Relaxed structures from a DFT study of H2 adsorbed on Si-terminated TaSi2(10-12)

They can include metastable forms and reference structures, such as a clean host or a free molecule. Learned potentials proposed many of the starting structures, and made any amorphous part.

A slab (H2Si60Ta27), relaxed in rev-vdW-DF2 with the first 45 atoms held:
89
Lattice="14.3049 0 0 -4.6427 10.6756 0 0 0 25" pbc="T T F"
Si 10.787 1.638 6
Si 6.519 2.264 6.038
Si -0.298 5.197 6
Si 9.74 5.822 6.038
Si 2.923 8.755 6
Si -1.344 9.381 6.038
Si 13.721 0.529 6.488
Si 2.636 4.087 6.488
Si 5.857 7.646 6.488
Ta 8.317 0.564 6.88
Si 4.068 1.101 6.86
Ta 11.538 4.123 6.88
Si 7.289 4.66 6.86
Ta 0.454 7.681 6.88
Si 10.509 8.218 6.86
Ta 0.257 3.004 7.31
Ta 3.478 6.563 7.31
Ta 6.698 10.121 7.31
Ta 1.67 0.107 7.74
Ta 4.891 3.665 7.74
Ta 8.112 7.224 7.74
Si 9.069 3.049 7.759
Si -2.015 6.607 7.759
Si 1.205 10.166 7.759
Si 12.182 1.921 8.132
Si 1.098 5.48 8.132
Si 4.319 9.038 8.132
Si 6.761 2.045 8.581
Si 2.493 2.671 8.62
Si 9.981 5.604 8.581
Si 5.714 6.229 8.62
Si -1.103 9.162 8.581
Si 8.935 9.788 8.62
Si 9.695 0.936 9.069
Si -1.389 4.494 9.069
Si 1.831 8.053 9.069
Si 0.042 1.508 9.442
Si 3.263 5.067 9.442
Si 6.483 8.625 9.442
Ta 4.291 0.971 9.461
Ta 7.512 4.53 9.461
Ta 10.733 8.088 9.461
Ta 10.536 3.411 9.891
Ta -0.548 6.97 9.891
Ta 2.672 10.528 9.891
Ta 11.949 0.514 10.302
Si 5.046 3.442 10.312
Ta 0.865 4.073 10.301
Si 8.267 7 10.312
Ta 4.085 7.631 10.3
Si -2.817 10.559 10.312
Si 8.179 2.326 10.697
Si 11.399 5.884 10.697
Si 0.315 9.443 10.697
Si 12.777 3.084 11.174
Si 1.693 6.642 11.174
Si 4.914 10.201 11.175
Si 2.701 2.459 11.26
Si 5.922 6.018 11.259
Si 9.142 9.576 11.259
Si 5.649 1.36 11.714
Si 8.869 4.919 11.714
Si -2.214 8.477 11.713
Ta 0.288 1.411 12.023
Ta 3.509 4.969 12.022
Ta 6.729 8.527 12.023
Si 10.403 1.926 12.21
Si -0.681 5.484 12.211
Si 2.539 9.043 12.209
Ta 3.324 0.231 12.387
Ta 6.545 3.789 12.387
Ta 9.766 7.347 12.387
Ta 7.913 0.914 12.84
Ta 11.134 4.473 12.839
Ta 0.05 8.031 12.84
Si 12.21 0.264 12.943
Si 1.125 3.825 12.943
Si 4.344 7.381 12.94
Si 4.157 2.668 13.239
Si 7.377 6.227 13.238
Si -3.707 9.785 13.238
Si 12.762 2.643 13.576
Si 8.866 3.314 13.62
Si 1.684 6.206 13.577
Si -2.218 6.873 13.62
Si 4.897 9.757 13.577
Si 1.002 10.431 13.62
H 5.385 6.329 16.088
H 4.998 6.777 16.552

A slab (H2Si60Ta27), relaxed in rev-vdW-DF2 with the first 45 atoms held:
89
Lattice="14.3049 0 0 -4.6427 10.6756 0 0 0 25" pbc="T T F"
Si 10.787 1.638 6
Si 6.519 2.264 6.038
Si -0.298 5.197 6
Si 9.74 5.822 6.038
Si 2.923 8.755 6
Si -1.344 9.381 6.038
Si 13.721 0.529 6.488
Si 2.636 4.087 6.488
Si 5.857 7.646 6.488
Ta 8.317 0.564 6.88
Si 4.068 1.101 6.86
Ta 11.538 4.123 6.88
Si 7.289 4.66 6.86
Ta 0.454 7.681 6.88
Si 10.509 8.218 6.86
Ta 0.257 3.004 7.31
Ta 3.478 6.563 7.31
Ta 6.698 10.121 7.31
Ta 1.67 0.107 7.74
Ta 4.891 3.665 7.74
Ta 8.112 7.224 7.74
Si 9.069 3.049 7.759
Si -2.015 6.607 7.759
Si 1.205 10.166 7.759
Si 12.182 1.921 8.132
Si 1.098 5.48 8.132
Si 4.319 9.038 8.132
Si 6.761 2.045 8.581
Si 2.493 2.671 8.62
Si 9.981 5.604 8.581
Si 5.714 6.229 8.62
Si -1.103 9.162 8.581
Si 8.935 9.788 8.62
Si 9.695 0.936 9.069
Si -1.389 4.494 9.069
Si 1.831 8.053 9.069
Si 0.042 1.508 9.442
Si 3.263 5.067 9.442
Si 6.483 8.625 9.442
Ta 4.291 0.971 9.461
Ta 7.512 4.53 9.461
Ta 10.733 8.088 9.461
Ta 10.536 3.411 9.891
Ta -0.548 6.97 9.891
Ta 2.672 10.528 9.891
Ta 11.949 0.514 10.302
Si 5.046 3.442 10.312
Ta 0.865 4.073 10.301
Si 8.267 7 10.312
Ta 4.085 7.631 10.3
Si -2.817 10.559 10.312
Si 8.179 2.326 10.697
Si 11.399 5.884 10.697
Si 0.315 9.443 10.697
Si 12.777 3.084 11.174
Si 1.693 6.642 11.174
Si 4.914 10.201 11.175
Si 2.701 2.459 11.26
Si 5.922 6.018 11.259
Si 9.142 9.576 11.259
Si 5.649 1.36 11.714
Si 8.869 4.918 11.714
Si -2.214 8.477 11.713
Ta 0.288 1.411 12.023
Ta 3.509 4.969 12.022
Ta 6.729 8.527 12.023
Si 10.403 1.926 12.21
Si -0.681 5.485 12.211
Si 2.539 9.043 12.209
Ta 3.324 0.23 12.387
Ta 6.545 3.789 12.387
Ta 9.766 7.347 12.387
Ta 7.913 0.914 12.84
Ta 11.134 4.473 12.84
Ta 0.05 8.032 12.84
Si 12.21 0.264 12.943
Si 1.125 3.825 12.943
Si 4.344 7.381 12.94
Si 4.157 2.668 13.239
Si 7.377 6.227 13.238
Si -3.707 9.785 13.238
Si 12.762 2.643 13.576
Si 8.866 3.314 13.62
Si 1.684 6.206 13.577
Si -2.218 6.873 13.62
Si 4.897 9.757 13.577
Si 1.002 10.431 13.62
H 5.316 6.373 16.064
H 4.971 6.819 16.561

A slab (H2Si60Ta27), relaxed in rev-vdW-DF2 with the first 45 atoms held:
89
Lattice="14.3049 0 0 -4.6427 10.6756 0 0 0 25" pbc="T T F"
Si 10.787 1.638 6
Si 6.519 2.264 6.038
Si -0.298 5.197 6
Si 9.74 5.822 6.038
Si 2.923 8.755 6
Si -1.344 9.381 6.038
Si 13.721 0.529 6.488
Si 2.636 4.087 6.488
Si 5.857 7.646 6.488
Ta 8.317 0.564 6.88
Si 4.068 1.101 6.86
Ta 11.538 4.123 6.88
Si 7.289 4.66 6.86
Ta 0.454 7.681 6.88
Si 10.509 8.218 6.86
Ta 0.257 3.004 7.31
Ta 3.478 6.563 7.31
Ta 6.698 10.121 7.31
Ta 1.67 0.107 7.74
Ta 4.891 3.665 7.74
Ta 8.112 7.224 7.74
Si 9.069 3.049 7.759
Si -2.015 6.607 7.759
Si 1.205 10.166 7.759
Si 12.182 1.921 8.132
Si 1.098 5.48 8.132
Si 4.319 9.038 8.132
Si 6.761 2.045 8.581
Si 2.493 2.671 8.62
Si 9.981 5.604 8.581
Si 5.714 6.229 8.62
Si -1.103 9.162 8.581
Si 8.935 9.788 8.62
Si 9.695 0.936 9.069
Si -1.389 4.494 9.069
Si 1.831 8.053 9.069
Si 0.042 1.508 9.442
Si 3.263 5.067 9.442
Si 6.483 8.625 9.442
Ta 4.291 0.971 9.461
Ta 7.512 4.53 9.461
Ta 10.733 8.088 9.461
Ta 10.536 3.411 9.891
Ta -0.548 6.97 9.891
Ta 2.672 10.528 9.891
Ta 11.949 0.514 10.301
Si 5.046 3.442 10.312
Ta 0.865 4.073 10.3
Si 8.267 7.001 10.312
Ta 4.086 7.631 10.302
Si -2.817 10.559 10.312
Si 8.179 2.326 10.697
Si 11.399 5.884 10.697
Si 0.315 9.443 10.697
Si 12.777 3.083 11.174
Si 1.693 6.642 11.175
Si 4.914 10.201 11.174
Si 2.701 2.459 11.259
Si 5.922 6.018 11.259
Si 9.143 9.576 11.26
Si 5.648 1.36 11.714
Si 8.87 4.918 11.713
Si -2.214 8.477 11.714
Ta 0.288 1.411 12.022
Ta 3.508 4.968 12.023
Ta 6.729 8.528 12.023
Si 10.403 1.926 12.211
Si -0.682 5.485 12.209
Si 2.539 9.043 12.21
Ta 3.324 0.23 12.387
Ta 6.545 3.789 12.387
Ta 9.766 7.347 12.387
Ta 7.913 0.914 12.84
Ta 11.134 4.473 12.84
Ta 0.05 8.031 12.84
Si 12.209 0.266 12.943
Si 1.123 3.823 12.94
Si 4.346 7.381 12.943
Si 4.156 2.668 13.238
Si 7.377 6.226 13.238
Si -3.706 9.785 13.239
Si 12.768 2.647 13.576
Si 8.866 3.314 13.62
Si 1.676 6.198 13.577
Si -2.218 6.873 13.62
Si 4.898 9.76 13.576
Si 1.002 10.431 13.62
H 2.077 2.687 16.078
H 1.7 3.123 16.561

A slab (H2Si60Ta27), relaxed in rev-vdW-DF2 with the first 45 atoms held:
89
Lattice="14.3049 0 0 -4.6427 10.6756 0 0 0 25" pbc="T T F"
Si 10.787 1.638 6
Si 6.519 2.264 6.038
Si -0.298 5.197 6
Si 9.74 5.822 6.038
Si 2.923 8.755 6
Si -1.344 9.381 6.038
Si 13.721 0.529 6.488
Si 2.636 4.087 6.488
Si 5.857 7.646 6.488
Ta 8.317 0.564 6.88
Si 4.068 1.101 6.86
Ta 11.538 4.123 6.88
Si 7.289 4.66 6.86
Ta 0.454 7.681 6.88
Si 10.509 8.218 6.86
Ta 0.257 3.004 7.31
Ta 3.478 6.563 7.31
Ta 6.698 10.121 7.31
Ta 1.67 0.107 7.74
Ta 4.891 3.665 7.74
Ta 8.112 7.224 7.74
Si 9.069 3.049 7.759
Si -2.015 6.607 7.759
Si 1.205 10.166 7.759
Si 12.182 1.921 8.132
Si 1.098 5.48 8.132
Si 4.319 9.038 8.132
Si 6.761 2.045 8.581
Si 2.493 2.671 8.62
Si 9.981 5.604 8.581
Si 5.714 6.229 8.62
Si -1.103 9.162 8.581
Si 8.935 9.788 8.62
Si 9.695 0.936 9.069
Si -1.389 4.494 9.069
Si 1.831 8.053 9.069
Si 0.042 1.508 9.442
Si 3.263 5.067 9.442
Si 6.483 8.625 9.442
Ta 4.291 0.971 9.461
Ta 7.512 4.53 9.461
Ta 10.733 8.088 9.461
Ta 10.536 3.411 9.891
Ta -0.548 6.97 9.891
Ta 2.672 10.528 9.891
Ta 11.949 0.514 10.301
Si 5.046 3.442 10.312
Ta 0.865 4.073 10.301
Si 8.267 7 10.312
Ta 4.086 7.631 10.301
Si -2.817 10.559 10.312
Si 8.179 2.326 10.697
Si 11.399 5.884 10.697
Si 0.315 9.443 10.697
Si 12.777 3.083 11.173
Si 1.693 6.642 11.174
Si 4.914 10.201 11.174
Si 2.701 2.459 11.259
Si 5.922 6.018 11.259
Si 9.143 9.576 11.26
Si 5.649 1.36 11.713
Si 8.87 4.918 11.713
Si -2.215 8.477 11.714
Ta 0.288 1.41 12.023
Ta 3.508 4.969 12.023
Ta 6.729 8.527 12.023
Si 10.403 1.925 12.211
Si -0.681 5.484 12.21
Si 2.54 9.043 12.21
Ta 3.324 0.23 12.387
Ta 6.545 3.789 12.387
Ta 9.766 7.347 12.387
Ta 7.913 0.914 12.839
Ta 11.134 4.473 12.839
Ta 0.05 8.031 12.839
Si 12.21 0.265 12.941
Si 1.126 3.823 12.943
Si 4.346 7.38 12.943
Si 4.156 2.668 13.238
Si 7.377 6.226 13.238
Si -3.707 9.784 13.239
Si 12.766 2.647 13.574
Si 8.865 3.315 13.62
Si 1.678 6.201 13.576
Si -2.218 6.872 13.62
Si 4.896 9.758 13.574
Si 1.003 10.431 13.62
H 10.846 0.897 16.25
H 11.39 0.884 16.768

A slab (H2Si60Ta27), relaxed in rev-vdW-DF2 with the first 45 atoms held:
89
Lattice="14.3049 0 0 -4.6427 10.6756 0 0 0 25" pbc="T T F"
Si 10.787 1.638 6
Si 6.519 2.264 6.038
Si -0.298 5.197 6
Si 9.74 5.822 6.038
Si 2.923 8.755 6
Si -1.344 9.381 6.038
Si 13.721 0.529 6.488
Si 2.636 4.087 6.488
Si 5.857 7.646 6.488
Ta 8.317 0.564 6.88
Si 4.068 1.101 6.86
Ta 11.538 4.123 6.88
Si 7.289 4.66 6.86
Ta 0.454 7.681 6.88
Si 10.509 8.218 6.86
Ta 0.257 3.004 7.31
Ta 3.478 6.563 7.31
Ta 6.698 10.121 7.31
Ta 1.67 0.107 7.74
Ta 4.891 3.665 7.74
Ta 8.112 7.224 7.74
Si 9.069 3.049 7.759
Si -2.015 6.607 7.759
Si 1.205 10.166 7.759
Si 12.182 1.921 8.132
Si 1.098 5.48 8.132
Si 4.319 9.038 8.132
Si 6.761 2.045 8.581
Si 2.493 2.671 8.62
Si 9.981 5.604 8.581
Si 5.714 6.229 8.62
Si -1.103 9.162 8.581
Si 8.935 9.788 8.62
Si 9.695 0.936 9.069
Si -1.389 4.494 9.069
Si 1.831 8.053 9.069
Si 0.042 1.508 9.442
Si 3.263 5.067 9.442
Si 6.483 8.625 9.442
Ta 4.291 0.971 9.461
Ta 7.512 4.53 9.461
Ta 10.733 8.088 9.461
Ta 10.536 3.411 9.891
Ta -0.548 6.97 9.891
Ta 2.672 10.528 9.891
Ta 11.949 0.514 10.302
Si 5.046 3.442 10.312
Ta 0.865 4.073 10.301
Si 8.267 7.001 10.312
Ta 4.086 7.631 10.3
Si -2.817 10.559 10.312
Si 8.179 2.326 10.697
Si 11.399 5.884 10.697
Si 0.315 9.443 10.697
Si 12.777 3.084 11.174
Si 1.693 6.642 11.174
Si 4.914 10.2 11.175
Si 2.701 2.459 11.26
Si 5.922 6.018 11.259
Si 9.143 9.576 11.259
Si 5.649 1.36 11.714
Si 8.869 4.919 11.714
Si -2.214 8.477 11.713
Ta 0.288 1.411 12.022
Ta 3.509 4.97 12.022
Ta 6.729 8.527 12.023
Si 10.403 1.926 12.21
Si -0.681 5.484 12.211
Si 2.539 9.043 12.209
Ta 3.324 0.231 12.387
Ta 6.545 3.789 12.387
Ta 9.766 7.347 12.387
Ta 7.913 0.914 12.84
Ta 11.134 4.473 12.839
Ta 0.05 8.031 12.84
Si 12.21 0.264 12.943
Si 1.126 3.825 12.943
Si 4.345 7.381 12.94
Si 4.157 2.669 13.239
Si 7.376 6.227 13.238
Si -3.707 9.785 13.238
Si 12.762 2.643 13.576
Si 8.866 3.314 13.62
Si 1.684 6.206 13.577
Si -2.218 6.873 13.62
Si 4.898 9.757 13.577
Si 1.002 10.431 13.62
H 5.23 6.229 16.101
H 4.877 6.704 16.565
